Relaxed structures from a DFT study of a vacancy of Se beside a vacancy of Se across the layer in free-standing monolayer 2H-WSe2

They can include metastable forms and reference structures, such as a clean host or a free molecule. Learned potentials proposed many of the starting structures, and made any amorphous part.

A slab (Se70W36, charge +2, net moment 2 μB), relaxed in r2SCAN+rVV10:
106
Lattice="19.7951 0 0 -9.8975 17.143 0 0 0 19" pbc="T T F"
Se 3.155 1.922 7.844
Se 6.557 1.91 7.831
Se 9.898 1.911 7.841
Se 13.239 1.91 7.832
Se 16.64 1.922 7.844
Se -1.592 4.629 7.844
Se 1.593 4.628 7.844
Se 4.922 4.747 7.833
Se 14.874 4.746 7.834
Se 8.239 4.759 7.834
Se 11.557 4.759 7.835
Se -3.282 7.581 7.832
Se 0 7.576 7.836
Se 3.283 7.581 7.831
Se 6.591 7.613 7.834
Se 9.898 7.62 7.837
Se 13.205 7.613 7.835
Se -4.953 10.474 7.841
Se -1.651 10.461 7.837
Se 1.651 10.461 7.837
Se 4.954 10.474 7.841
Se 8.25 10.487 7.834
Se 11.546 10.487 7.834
Se -3.313 13.34 7.837
Se 0 13.334 7.838
Se 3.314 13.34 7.837
Se -6.623 13.368 7.832
Se 6.624 13.368 7.832
Se 9.898 13.365 7.834
Se -4.986 16.213 7.836
Se -1.662 16.2 7.837
Se 1.663 16.2 7.837
Se 4.986 16.212 7.836
Se -8.335 16.308 7.844
Se 8.335 16.307 7.845
W 3.244 0.032 9.5
W 6.57 0.01 9.5
W 9.898 0.001 9.5
W 13.225 0.01 9.501
W 16.551 0.032 9.501
W 0.001 0.288 9.5
W -1.4 2.713 9.5
W 1.401 2.714 9.5
W 4.896 2.852 9.5
W 8.223 2.856 9.5
W 11.572 2.857 9.501
W 14.9 2.852 9.501
W -3.268 5.671 9.5
W 0 5.651 9.5
W 3.268 5.671 9.499
W 6.581 5.704 9.5
W 9.898 5.707 9.5
W 13.215 5.704 9.501
W -1.644 8.542 9.5
W 1.644 8.542 9.5
W -4.935 8.551 9.5
W 4.936 8.551 9.5
W 8.242 8.576 9.5
W 11.554 8.575 9.5
W -3.3 11.428 9.5
W 0 11.419 9.5
W 3.3 11.428 9.5
W -6.61 11.451 9.5
W 6.61 11.451 9.5
W 9.898 11.45 9.5
W -8.27 14.335 9.5
W -4.971 14.306 9.5
W -1.658 14.291 9.5
W 1.658 14.291 9.5
W 4.972 14.306 9.5
W 8.27 14.335 9.501
Se 3.155 1.922 11.156
Se 6.557 1.91 11.168
Se 9.898 1.911 11.159
Se 13.239 1.91 11.169
Se 16.641 1.922 11.156
Se -1.592 4.629 11.156
Se 1.593 4.629 11.156
Se 4.922 4.747 11.166
Se 14.874 4.747 11.167
Se 8.239 4.759 11.166
Se 11.557 4.759 11.166
Se -3.282 7.581 11.168
Se 0 7.577 11.164
Se 3.283 7.581 11.168
Se 6.591 7.613 11.166
Se 9.898 7.62 11.163
Se 13.205 7.613 11.166
Se -4.953 10.474 11.159
Se -1.651 10.461 11.163
Se 1.651 10.461 11.163
Se 4.954 10.474 11.159
Se 8.25 10.487 11.166
Se 11.546 10.487 11.166
Se -3.313 13.34 11.163
Se 0 13.334 11.162
Se 3.313 13.34 11.163
Se -6.623 13.368 11.168
Se 6.623 13.367 11.169
Se 9.898 13.365 11.167
Se -4.985 16.212 11.164
Se -1.662 16.2 11.163
Se 1.662 16.2 11.163
Se 4.986 16.212 11.165
Se -8.335 16.308 11.156
Se 8.335 16.307 11.156

A slab (Se70W36, charge +1, net moment 1 μB), relaxed in r2SCAN+rVV10:
106
Lattice="19.7951 0 0 -9.8975 17.143 0 0 0 19" pbc="T T F"
Se 3.155 1.923 7.846
Se 6.557 1.909 7.836
Se 9.895 1.909 7.841
Se 13.24 1.914 7.836
Se 16.643 1.923 7.842
Se -1.593 4.632 7.846
Se 1.592 4.627 7.845
Se 4.92 4.747 7.834
Se 14.868 4.748 7.835
Se 8.239 4.761 7.836
Se 11.557 4.757 7.836
Se -3.282 7.579 7.835
Se -0.004 7.577 7.836
Se 3.282 7.582 7.836
Se 6.592 7.612 7.836
Se 9.895 7.619 7.837
Se 13.205 7.616 7.837
Se -4.956 10.473 7.84
Se -1.651 10.464 7.839
Se 1.653 10.461 7.839
Se 4.951 10.473 7.841
Se 8.249 10.488 7.836
Se 11.548 10.485 7.837
Se -3.311 13.339 7.839
Se -0.002 13.333 7.839
Se 3.313 13.343 7.838
Se -6.624 13.37 7.835
Se 6.627 13.367 7.836
Se 9.895 13.361 7.835
Se -4.987 16.209 7.835
Se -1.661 16.202 7.839
Se 1.664 16.198 7.838
Se 4.986 16.213 7.842
Se -8.332 16.306 7.846
Se 8.338 16.309 7.842
W 3.248 0.033 9.5
W 6.567 0.006 9.5
W 9.901 0.001 9.5
W 13.221 0.014 9.5
W 16.559 0.036 9.5
W 0.001 0.284 9.5
W -1.405 2.717 9.5
W 1.397 2.712 9.5
W 4.893 2.854 9.5
W 8.225 2.859 9.5
W 11.567 2.853 9.5
W 14.909 2.854 9.5
W -3.271 5.665 9.5
W 0.004 5.653 9.5
W 3.267 5.668 9.5
W 6.577 5.703 9.5
W 9.9 5.709 9.5
W 13.21 5.709 9.5
W -1.646 8.546 9.5
W 1.639 8.542 9.5
W -4.932 8.555 9.5
W 4.939 8.552 9.5
W 8.243 8.577 9.5
W 11.548 8.572 9.5
W -3.305 11.425 9.5
W 0.004 11.42 9.5
W 3.301 11.432 9.5
W 6.605 11.448 9.5
W 9.899 11.445 9.5
W -6.606 11.453 9.5
W -8.277 14.335 9.5
W -4.969 14.304 9.5
W -1.657 14.294 9.5
W 1.655 14.289 9.5
W 4.973 14.301 9.5
W 8.276 14.343 9.5
Se 3.155 1.923 11.155
Se 6.557 1.909 11.164
Se 9.895 1.909 11.159
Se 13.24 1.914 11.165
Se 16.643 1.924 11.158
Se -1.593 4.632 11.154
Se 1.593 4.628 11.156
Se 4.92 4.747 11.166
Se 14.868 4.748 11.165
Se 8.239 4.761 11.164
Se 11.557 4.757 11.164
Se -3.282 7.579 11.165
Se -0.004 7.577 11.164
Se 3.282 7.582 11.164
Se 6.592 7.612 11.164
Se 9.895 7.619 11.163
Se 13.205 7.617 11.164
Se -4.955 10.474 11.161
Se -1.651 10.464 11.161
Se 1.653 10.461 11.161
Se 4.951 10.473 11.159
Se 8.249 10.488 11.164
Se 11.548 10.485 11.164
Se -3.311 13.338 11.16
Se -0.002 13.333 11.161
Se 3.313 13.343 11.162
Se -6.624 13.37 11.165
Se 6.627 13.367 11.164
Se 9.895 13.361 11.165
Se -4.987 16.209 11.165
Se -1.661 16.202 11.161
Se 1.664 16.198 11.162
Se 4.986 16.213 11.158
Se -8.332 16.306 11.154
Se 8.338 16.31 11.158

A slab (Se70W36), relaxed in r2SCAN+rVV10:
106
Lattice="19.7951 0 0 -9.8975 17.143 0 0 0 19" pbc="T T F"
Se 3.155 1.921 7.846
Se 6.555 1.91 7.838
Se 9.898 1.908 7.841
Se 13.24 1.91 7.839
Se 16.639 1.921 7.846
Se -1.593 4.628 7.846
Se 1.593 4.627 7.846
Se 4.926 4.748 7.836
Se 14.869 4.748 7.837
Se 8.24 4.757 7.838
Se 11.555 4.757 7.838
Se -3.283 7.578 7.838
Se 0 7.576 7.839
Se 3.283 7.578 7.838
Se 6.591 7.614 7.837
Se 9.898 7.618 7.837
Se 13.204 7.613 7.838
Se -4.952 10.473 7.84
Se -1.651 10.461 7.84
Se 1.651 10.461 7.84
Se 4.952 10.473 7.84
Se 8.248 10.484 7.838
Se 11.547 10.484 7.838
Se -3.312 13.339 7.84
Se 0 13.333 7.839
Se 3.312 13.339 7.84
Se -6.625 13.367 7.838
Se 6.625 13.367 7.839
Se 9.897 13.358 7.836
Se -4.985 16.211 7.839
Se -1.661 16.198 7.84
Se 1.661 16.198 7.84
Se 4.985 16.211 7.84
Se -8.335 16.305 7.846
Se 8.335 16.305 7.846
W 3.243 0.031 9.5
W 6.572 0.008 9.5
W 9.898 0.003 9.5
W 13.223 0.008 9.501
W 16.552 0.031 9.501
W 0 0.285 9.5
W -1.402 2.714 9.5
W 1.402 2.714 9.5
W 4.887 2.856 9.5
W 8.228 2.852 9.5
W 11.567 2.852 9.5
W 14.908 2.856 9.501
W 0 5.649 9.5
W -3.268 5.66 9.5
W 3.268 5.66 9.5
W 6.584 5.705 9.5
W 9.898 5.711 9.5
W 13.211 5.705 9.5
W -1.644 8.543 9.5
W 1.644 8.544 9.5
W -4.936 8.556 9.5
W 4.936 8.556 9.5
W 8.245 8.572 9.5
W 11.55 8.572 9.5
W -6.605 11.447 9.5
W -3.302 11.426 9.5
W 0 11.42 9.5
W 3.302 11.426 9.5
W 6.605 11.447 9.5
W 9.898 11.444 9.5
W -8.279 14.338 9.5
W -4.969 14.303 9.5
W -1.656 14.289 9.5
W 1.656 14.289 9.5
W 4.969 14.303 9.5
W 8.279 14.338 9.5
Se 3.156 1.921 11.154
Se 6.555 1.91 11.161
Se 9.897 1.908 11.16
Se 13.24 1.91 11.162
Se 16.64 1.921 11.155
Se -1.593 4.628 11.154
Se 1.593 4.628 11.154
Se 4.926 4.748 11.164
Se 14.869 4.748 11.164
Se 8.24 4.757 11.162
Se 11.555 4.757 11.163
Se -3.283 7.578 11.162
Se 0 7.576 11.161
Se 3.283 7.578 11.161
Se 6.591 7.614 11.162
Se 9.897 7.618 11.163
Se 13.204 7.614 11.163
Se -4.952 10.473 11.16
Se -1.651 10.461 11.16
Se 1.651 10.461 11.16
Se 4.952 10.473 11.16
Se 8.248 10.484 11.162
Se 11.547 10.484 11.162
Se -3.312 13.339 11.16
Se 0 13.332 11.161
Se 3.312 13.338 11.16
Se -6.625 13.367 11.161
Se 6.625 13.367 11.162
Se 9.898 13.358 11.164
Se -4.985 16.211 11.161
Se -1.661 16.198 11.16
Se 1.661 16.198 11.16
Se 4.985 16.211 11.162
Se -8.335 16.306 11.154
Se 8.335 16.305 11.154

A slab (Se70W36, charge -1, net moment 1 μB), relaxed in r2SCAN+rVV10:
106
Lattice="19.7951 0 0 -9.8975 17.143 0 0 0 19" pbc="T T F"
Se 3.205 1.911 7.828
Se 6.57 1.908 7.838
Se 9.897 1.906 7.84
Se 13.225 1.908 7.837
Se 16.59 1.913 7.829
Se 4.932 4.749 7.837
Se 8.242 4.76 7.838
Se 11.551 4.761 7.838
Se 14.861 4.75 7.837
Se -3.283 7.574 7.839
Se 0 7.559 7.842
Se 3.282 7.573 7.839
Se 6.592 7.619 7.839
Se 9.897 7.627 7.839
Se 13.202 7.619 7.839
Se -4.953 10.475 7.842
Se -1.65 10.454 7.84
Se 1.649 10.454 7.84
Se 4.952 10.475 7.842
Se 8.249 10.497 7.84
Se 11.545 10.497 7.839
Se -3.308 13.333 7.84
Se 0 13.326 7.839
Se 3.308 13.334 7.84
Se -6.624 13.378 7.839
Se 6.624 13.378 7.839
Se 9.897 13.383 7.84
Se -4.969 16.205 7.835
Se -1.657 16.192 7.839
Se 1.657 16.193 7.839
Se 4.97 16.206 7.835
Se -8.325 16.33 7.847
Se 8.327 16.331 7.848
Se -1.603 4.611 7.857
Se 1.601 4.609 7.858
W 3.28 0.035 9.5
W 6.582 0.003 9.5
W 9.898 0 9.5
W 13.213 0.004 9.5
W 16.516 0.037 9.5
W 0.005 0.343 9.5
W 1.484 2.645 9.5
W -1.485 2.651 9.5
W 4.908 2.853 9.5
W 8.234 2.854 9.5
W 11.56 2.854 9.5
W 14.886 2.854 9.5
W -0.001 5.634 9.5
W 3.273 5.656 9.5
W 6.588 5.709 9.5
W 9.897 5.716 9.5
W 13.205 5.709 9.5
W 16.52 5.657 9.5
W -1.642 8.537 9.5
W 1.642 8.537 9.5
W -4.935 8.557 9.5
W 4.934 8.557 9.5
W 8.245 8.582 9.5
W 11.549 8.582 9.5
W -3.299 11.422 9.5
W 0 11.414 9.5
W 3.299 11.423 9.5
W -6.603 11.455 9.5
W 6.602 11.456 9.5
W 9.897 11.46 9.5
W -4.96 14.303 9.5
W -1.653 14.283 9.5
W 1.653 14.284 9.5
W 4.96 14.303 9.5
W -8.273 14.359 9.5
W 8.273 14.359 9.5
Se -1.603 4.611 11.143
Se 1.6 4.609 11.142
Se 3.204 1.911 11.172
Se 6.57 1.908 11.163
Se 9.897 1.906 11.16
Se 13.225 1.908 11.162
Se 16.59 1.913 11.171
Se 4.932 4.749 11.163
Se 8.242 4.76 11.162
Se 11.552 4.761 11.162
Se 14.862 4.75 11.163
Se -3.283 7.574 11.16
Se -0.001 7.559 11.158
Se 3.282 7.573 11.161
Se 6.592 7.619 11.161
Se 9.897 7.627 11.161
Se 13.202 7.619 11.161
Se -4.953 10.475 11.158
Se -1.65 10.454 11.16
Se 1.649 10.454 11.16
Se 4.952 10.475 11.158
Se 8.249 10.497 11.16
Se 11.545 10.497 11.16
Se -3.308 13.333 11.16
Se 0 13.325 11.161
Se 3.308 13.334 11.16
Se -6.624 13.377 11.16
Se 6.624 13.378 11.16
Se 9.897 13.382 11.159
Se -4.969 16.204 11.165
Se -1.657 16.192 11.161
Se 1.657 16.193 11.16
Se 4.97 16.206 11.165
Se -8.325 16.329 11.153
Se 8.327 16.331 11.152

A slab (Se70W36, charge -2), relaxed in r2SCAN+rVV10:
106
Lattice="19.7951 0 0 -9.8975 17.143 0 0 0 19" pbc="T T F"
Se 3.253 1.907 7.81
Se 6.586 1.904 7.836
Se 9.898 1.904 7.84
Se 13.21 1.904 7.836
Se 16.543 1.904 7.809
Se 4.942 4.751 7.838
Se 8.247 4.764 7.838
Se 11.55 4.764 7.838
Se 14.856 4.75 7.839
Se 0.001 7.542 7.843
Se -3.281 7.566 7.839
Se 3.283 7.566 7.839
Se 6.595 7.625 7.841
Se 9.898 7.635 7.841
Se 13.202 7.625 7.841
Se -1.648 10.443 7.84
Se 1.648 10.443 7.84
Se -4.951 10.476 7.843
Se 4.952 10.475 7.843
Se 8.251 10.51 7.842
Se 11.546 10.511 7.842
Se -3.302 13.327 7.839
Se 0 13.316 7.839
Se 3.302 13.326 7.839
Se -6.621 13.388 7.84
Se 6.62 13.386 7.839
Se 9.898 13.412 7.848
Se -4.952 16.199 7.83
Se -1.651 16.186 7.838
Se 1.651 16.185 7.838
Se 4.952 16.197 7.83
Se 8.31 16.352 7.849
Se -1.607 4.583 7.871
Se 1.61 4.583 7.872
Se -8.314 16.357 7.853
W 16.472 0.048 9.5
W 3.326 0.053 9.5
W -0.014 0.4 9.5
W 1.552 2.583 9.5
W 18.244 2.579 9.5
W 4.931 2.852 9.5
W 8.241 2.855 9.5
W 11.555 2.854 9.5
W 14.865 2.85 9.5
W 0.002 5.619 9.5
W 3.281 5.651 9.5
W 6.596 5.714 9.5
W 9.898 5.721 9.5
W 13.202 5.713 9.5
W 16.517 5.651 9.5
W -1.64 8.527 9.5
W 1.641 8.527 9.5
W -4.931 8.556 9.5
W 4.933 8.556 9.5
W 8.246 8.592 9.5
W 11.551 8.592 9.5
W -3.294 11.417 9.5
W 0 11.405 9.5
W 3.295 11.416 9.5
W -6.599 11.464 9.5
W 6.6 11.463 9.5
W 9.898 11.478 9.5
W -4.949 14.3 9.5
W -1.649 14.277 9.5
W 1.649 14.276 9.5
W 4.949 14.299 9.5
W -8.259 14.383 9.5
W 8.258 14.381 9.5
W -3.304 17.14 9.5
W 0 17.138 9.5
W 3.304 17.14 9.5
Se -1.607 4.583 11.129
Se 1.61 4.583 11.128
Se -8.314 16.357 11.147
Se 3.253 1.907 11.191
Se 6.586 1.904 11.164
Se 9.898 1.904 11.16
Se 13.21 1.904 11.164
Se 16.543 1.904 11.191
Se 4.942 4.751 11.162
Se 8.247 4.764 11.162
Se 11.55 4.764 11.162
Se 14.856 4.75 11.161
Se 0.001 7.542 11.157
Se -3.281 7.566 11.161
Se 3.283 7.566 11.161
Se 6.595 7.625 11.16
Se 9.898 7.635 11.159
Se 13.202 7.625 11.16
Se -1.648 10.443 11.16
Se 1.648 10.443 11.16
Se -4.951 10.476 11.157
Se 4.952 10.475 11.157
Se 8.251 10.51 11.158
Se 11.546 10.511 11.158
Se -3.302 13.327 11.161
Se 0 13.316 11.161
Se 3.302 13.326 11.161
Se -6.621 13.388 11.161
Se 6.62 13.386 11.161
Se 9.898 13.412 11.152
Se -4.952 16.199 11.171
Se -1.651 16.186 11.162
Se 1.651 16.185 11.162
Se 4.952 16.197 11.17
Se 8.31 16.352 11.152

A slab (Se70W36, charge -2, net moment 2 μB), relaxed in r2SCAN+rVV10:
106
Lattice="19.7951 0 0 -9.8975 17.143 0 0 0 19" pbc="T T F"
Se 3.167 1.915 7.843
Se 6.554 1.903 7.839
Se 9.897 1.904 7.843
Se 13.24 1.903 7.839
Se 16.625 1.915 7.84
Se -1.594 4.638 7.843
Se 1.595 4.64 7.841
Se 4.92 4.743 7.839
Se 14.875 4.743 7.839
Se 8.238 4.753 7.84
Se 11.557 4.753 7.84
Se -3.278 7.578 7.839
Se 0 7.578 7.841
Se 3.278 7.579 7.839
Se 6.587 7.611 7.84
Se 9.897 7.616 7.84
Se 13.207 7.611 7.84
Se -4.95 10.472 7.843
Se -1.65 10.464 7.838
Se 1.649 10.463 7.838
Se 4.95 10.473 7.843
Se 8.247 10.485 7.84
Se 11.547 10.485 7.84
Se -3.308 13.335 7.838
Se 0 13.331 7.84
Se 3.307 13.335 7.837
Se -6.62 13.368 7.839
Se 6.62 13.369 7.839
Se 9.897 13.364 7.839
Se -4.982 16.207 7.841
Se -1.658 16.193 7.838
Se 1.657 16.193 7.837
Se 4.982 16.207 7.841
Se -8.324 16.295 7.84
Se 8.325 16.297 7.843
W 3.25 0.024 9.5
W 16.543 0.028 9.5
W 0.005 0.272 9.5
W -1.416 2.713 9.5
W 1.411 2.722 9.5
W 4.888 2.849 9.5
W 8.227 2.847 9.5
W 11.567 2.847 9.5
W 14.906 2.849 9.5
W -3.264 5.662 9.5
W 0.002 5.657 9.5
W 3.264 5.663 9.5
W 6.581 5.702 9.5
W 9.898 5.707 9.5
W 13.214 5.702 9.5
W -4.932 8.555 9.5
W -1.641 8.553 9.5
W 1.64 8.553 9.5
W 4.932 8.555 9.5
W 8.243 8.571 9.5
W 11.551 8.572 9.5
W -6.602 11.447 9.5
W -3.298 11.426 9.5
W 0 11.42 9.5
W 3.298 11.426 9.5
W 6.602 11.448 9.5
W 9.897 11.446 9.5
W -8.273 14.339 9.5
W -4.958 14.298 9.5
W -1.655 14.286 9.5
W 1.654 14.286 9.5
W 4.957 14.298 9.5
W 8.272 14.339 9.5
W -3.316 17.14 9.5
W 0 17.139 9.5
W 3.316 17.14 9.5
Se 3.167 1.915 11.158
Se 6.554 1.903 11.161
Se 9.897 1.904 11.157
Se 13.24 1.902 11.161
Se 16.625 1.915 11.16
Se -1.594 4.638 11.157
Se 1.595 4.641 11.16
Se 4.92 4.743 11.161
Se 14.875 4.743 11.161
Se 8.238 4.753 11.16
Se 11.557 4.753 11.16
Se -3.278 7.578 11.161
Se 0 7.578 11.159
Se 3.278 7.579 11.161
Se 6.587 7.611 11.16
Se 9.897 7.617 11.16
Se 13.207 7.611 11.16
Se -4.95 10.472 11.157
Se -1.65 10.464 11.163
Se 1.649 10.463 11.162
Se 4.95 10.473 11.157
Se 8.247 10.486 11.16
Se 11.547 10.486 11.16
Se -3.308 13.335 11.163
Se 0 13.331 11.16
Se 3.307 13.335 11.163
Se -6.621 13.368 11.161
Se 6.62 13.369 11.161
Se 9.897 13.365 11.16
Se -4.982 16.207 11.159
Se -1.658 16.193 11.163
Se 1.657 16.193 11.163
Se 4.982 16.207 11.159
Se -8.324 16.295 11.159
Se 8.325 16.297 11.157

A slab (Se70W36, charge -2), relaxed in HSE06:
106
Lattice="19.7233 0 0 -9.8616 17.0809 0 0 0 19" pbc="T T F"
Se 3.245 1.897 7.812
Se 6.562 1.897 7.841
Se 9.861 1.897 7.842
Se 13.162 1.897 7.839
Se 16.482 1.897 7.811
Se 4.924 4.734 7.842
Se 8.216 4.746 7.842
Se 11.506 4.747 7.841
Se 14.799 4.734 7.84
Se -3.272 7.539 7.843
Se 0 7.513 7.847
Se 3.271 7.538 7.844
Se 6.571 7.597 7.844
Se 9.861 7.607 7.844
Se 13.152 7.597 7.843
Se -4.935 10.438 7.846
Se -1.642 10.405 7.844
Se 1.642 10.404 7.844
Se 4.934 10.437 7.846
Se 8.221 10.471 7.844
Se 11.502 10.472 7.844
Se -6.598 13.339 7.844
Se -3.29 13.278 7.843
Se 0 13.267 7.842
Se 3.29 13.277 7.842
Se 6.597 13.337 7.843
Se 9.862 13.361 7.849
Se -4.932 16.139 7.832
Se -1.645 16.126 7.841
Se 1.644 16.126 7.84
Se 4.932 16.139 7.831
Se -1.605 4.569 7.875
Se 1.604 4.564 7.878
Se -8.28 16.298 7.855
Se 8.278 16.293 7.85
W 3.319 0.049 9.5
W 16.408 0.047 9.498
W -0.009 0.387 9.499
W 1.551 2.566 9.5
W 18.175 2.572 9.499
W 4.913 2.843 9.501
W 8.212 2.845 9.5
W 11.511 2.844 9.499
W 14.81 2.843 9.498
W -0.002 5.598 9.5
W 3.271 5.628 9.501
W 16.452 5.629 9.499
W 6.572 5.693 9.5
W 9.861 5.7 9.5
W 13.151 5.693 9.499
W -4.917 8.526 9.499
W -1.635 8.495 9.5
W 1.634 8.495 9.5
W 4.916 8.525 9.5
W 8.216 8.56 9.5
W 11.507 8.56 9.499
W -6.577 11.421 9.5
W -3.283 11.375 9.5
W 0 11.363 9.5
W 3.283 11.374 9.499
W 6.577 11.42 9.499
W 9.861 11.435 9.499
W -4.932 14.249 9.5
W -1.642 14.224 9.5
W 1.642 14.224 9.499
W 4.931 14.248 9.498
W -8.233 14.328 9.499
W 8.232 14.327 9.498
W -3.291 17.076 9.5
W 0 17.076 9.499
W 3.291 17.076 9.498
Se -1.606 4.568 11.124
Se 1.604 4.564 11.123
Se 9.861 13.361 11.149
Se -8.281 16.297 11.144
Se 8.277 16.293 11.146
Se 3.245 1.897 11.189
Se 6.562 1.897 11.159
Se 9.862 1.897 11.156
Se 13.162 1.897 11.158
Se 16.481 1.897 11.185
Se 4.924 4.734 11.159
Se 8.217 4.746 11.158
Se 11.507 4.746 11.158
Se 14.799 4.734 11.157
Se -3.272 7.539 11.156
Se 0 7.513 11.153
Se 3.271 7.538 11.157
Se 6.571 7.597 11.156
Se 9.862 7.607 11.156
Se 13.152 7.597 11.155
Se -4.935 10.438 11.153
Se -1.642 10.405 11.156
Se 1.642 10.405 11.156
Se 4.934 10.437 11.153
Se 8.221 10.472 11.155
Se 11.502 10.472 11.155
Se -6.599 13.339 11.155
Se -3.29 13.278 11.157
Se 0 13.267 11.157
Se 3.29 13.278 11.156
Se 6.597 13.338 11.155
Se -4.931 16.138 11.168
Se -1.644 16.126 11.158
Se 1.645 16.126 11.157
Se 4.932 16.139 11.165

A slab (Se70W36, charge -2, net moment 2 μB), relaxed in HSE06:
106
Lattice="19.7233 0 0 -9.8616 17.0809 0 0 0 19" pbc="T T F"
Se 6.527 1.9 7.844
Se 9.858 1.899 7.846
Se 13.185 1.899 7.845
Se 16.545 1.906 7.832
Se 1.597 4.645 7.832
Se 4.905 4.729 7.842
Se 8.209 4.739 7.844
Se 11.514 4.739 7.843
Se 14.819 4.729 7.843
Se -3.265 7.549 7.844
Se -0.001 7.556 7.842
Se 3.271 7.559 7.844
Se 6.565 7.586 7.843
Se 9.862 7.591 7.844
Se 13.159 7.585 7.844
Se -4.931 10.433 7.846
Se -1.643 10.428 7.843
Se 1.644 10.428 7.842
Se 4.935 10.44 7.846
Se 8.218 10.449 7.844
Se 11.506 10.448 7.843
Se -6.594 13.315 7.845
Se -3.296 13.289 7.842
Se 0 13.285 7.843
Se 3.296 13.29 7.843
Se 6.6 13.324 7.844
Se 9.861 13.315 7.842
Se -4.961 16.149 7.842
Se -1.652 16.136 7.843
Se 1.652 16.137 7.842
Se 4.961 16.148 7.843
Se -8.281 16.221 7.832
Se 3.142 1.91 7.86
Se -1.582 4.612 7.86
Se 8.302 16.251 7.86
W 3.236 0.002 9.5
W 6.556 0.002 9.5
W 9.861 -0.001 9.5
W 13.168 -0.002 9.5
W 16.464 0.043 9.5
W 0.057 0.258 9.5
W -1.448 2.668 9.5
W 1.391 2.766 9.5
W 4.87 2.844 9.5
W 8.195 2.839 9.5
W 11.519 2.841 9.5
W 14.846 2.842 9.5
W -3.255 5.642 9.5
W 0.023 5.647 9.5
W 3.257 5.649 9.5
W 6.559 5.685 9.5
W 9.862 5.689 9.5
W 13.163 5.683 9.5
W -4.913 8.524 9.5
W -1.636 8.523 9.5
W 1.633 8.524 9.5
W 4.919 8.531 9.5
W 8.214 8.541 9.5
W 11.509 8.543 9.5
W -6.577 11.401 9.5
W -3.287 11.387 9.5
W 0.001 11.382 9.5
W 3.287 11.387 9.5
W 6.58 11.41 9.5
W 9.863 11.404 9.5
W -1.648 14.235 9.5
W 1.647 14.237 9.5
W 4.942 14.248 9.5
W -8.241 14.282 9.5
W -4.939 14.25 9.5
W 8.246 14.287 9.5
Se 3.142 1.911 11.14
Se -1.582 4.612 11.14
Se 8.302 16.251 11.14
Se 6.527 1.9 11.156
Se 9.858 1.899 11.154
Se 13.185 1.899 11.156
Se 16.545 1.906 11.168
Se 1.597 4.645 11.168
Se 4.905 4.729 11.158
Se 8.208 4.739 11.156
Se 11.514 4.739 11.158
Se 14.819 4.729 11.158
Se -3.265 7.549 11.157
Se -0.001 7.556 11.158
Se 3.271 7.559 11.155
Se 6.565 7.586 11.157
Se 9.862 7.591 11.157
Se 13.159 7.585 11.156
Se -4.93 10.433 11.154
Se -1.643 10.428 11.157
Se 1.644 10.428 11.158
Se 4.934 10.44 11.154
Se 8.218 10.449 11.156
Se 11.506 10.448 11.158
Se -6.594 13.315 11.156
Se -3.296 13.289 11.158
Se 0 13.284 11.157
Se 3.296 13.29 11.157
Se 6.6 13.324 11.157
Se 9.861 13.315 11.158
Se -4.961 16.149 11.158
Se -1.652 16.136 11.157
Se 1.652 16.137 11.158
Se 4.962 16.148 11.158
Se -8.281 16.221 11.168

A slab (Se70W36), relaxed in HSE06:
106
Lattice="19.7233 0 0 -9.8616 17.0809 0 0 0 19" pbc="T T F"
Se 3.146 1.913 7.849
Se 6.533 1.903 7.841
Se 9.862 1.901 7.844
Se 13.192 1.903 7.844
Se -1.588 4.611 7.85
Se 1.588 4.611 7.848
Se 4.909 4.731 7.837
Se 8.211 4.74 7.841
Se 11.513 4.739 7.842
Se 14.814 4.73 7.84
Se -3.272 7.55 7.842
Se 0 7.549 7.841
Se 3.272 7.55 7.841
Se 6.568 7.586 7.84
Se 9.862 7.59 7.841
Se 13.156 7.585 7.842
Se -4.935 10.435 7.844
Se -1.645 10.423 7.843
Se 1.645 10.423 7.843
Se 4.935 10.435 7.844
Se 8.219 10.446 7.842
Se 11.505 10.445 7.842
Se -6.602 13.317 7.843
Se -3.3 13.289 7.843
Se 0.001 13.284 7.842
Se 3.3 13.29 7.845
Se 6.601 13.318 7.844
Se 9.861 13.308 7.84
Se -1.655 16.139 7.843
Se 1.656 16.139 7.845
Se -4.966 16.151 7.841
Se 4.966 16.151 7.845
Se 16.577 1.913 7.852
Se -8.305 16.244 7.85
Se 8.304 16.244 7.852
W 3.232 0.029 9.5
W 6.548 0.007 9.499
W 9.862 0.002 9.5
W 13.175 0.007 9.502
W 16.491 0.03 9.503
W 0 0.278 9.502
W -1.401 2.705 9.501
W 1.402 2.705 9.499
W 4.87 2.847 9.498
W 8.199 2.842 9.499
W 11.524 2.842 9.501
W 14.854 2.846 9.502
W -3.257 5.639 9.501
W 0 5.629 9.499
W 3.257 5.638 9.498
W 6.561 5.684 9.499
W 9.862 5.689 9.5
W 13.163 5.684 9.501
W -4.918 8.524 9.5
W -1.638 8.512 9.499
W 1.638 8.512 9.498
W 4.919 8.524 9.499
W 8.216 8.54 9.5
W 11.508 8.54 9.501
W -6.581 11.404 9.5
W -3.29 11.384 9.499
W 0 11.379 9.499
W 3.29 11.384 9.5
W 6.581 11.404 9.501
W 9.862 11.401 9.501
W -1.65 14.236 9.499
W 1.65 14.236 9.501
W -4.951 14.251 9.5
W 4.951 14.251 9.502
W 8.25 14.285 9.502
W 11.473 14.285 9.501
Se 3.146 1.914 11.149
Se 1.589 4.612 11.149
Se 6.532 1.903 11.157
Se 9.861 1.901 11.156
Se 13.191 1.903 11.16
Se 16.578 1.914 11.153
Se -1.587 4.612 11.151
Se 4.909 4.731 11.159
Se 8.21 4.74 11.158
Se 11.513 4.74 11.16
Se 14.815 4.731 11.162
Se 0 7.549 11.157
Se 3.271 7.55 11.156
Se -3.271 7.551 11.158
Se 6.567 7.585 11.158
Se 9.862 7.59 11.16
Se 13.156 7.585 11.159
Se -4.934 10.435 11.156
Se -1.644 10.423 11.156
Se 1.645 10.422 11.156
Se 4.934 10.434 11.156
Se 8.218 10.445 11.16
Se 11.505 10.445 11.16
Se -6.601 13.317 11.158
Se -3.3 13.289 11.156
Se 0 13.283 11.157
Se 3.299 13.289 11.157
Se 6.601 13.317 11.159
Se 9.862 13.308 11.163
Se -1.655 16.138 11.156
Se 1.655 16.138 11.158
Se -8.304 16.244 11.152
Se -4.966 16.151 11.157
Se 4.966 16.151 11.16
Se 8.305 16.244 11.153
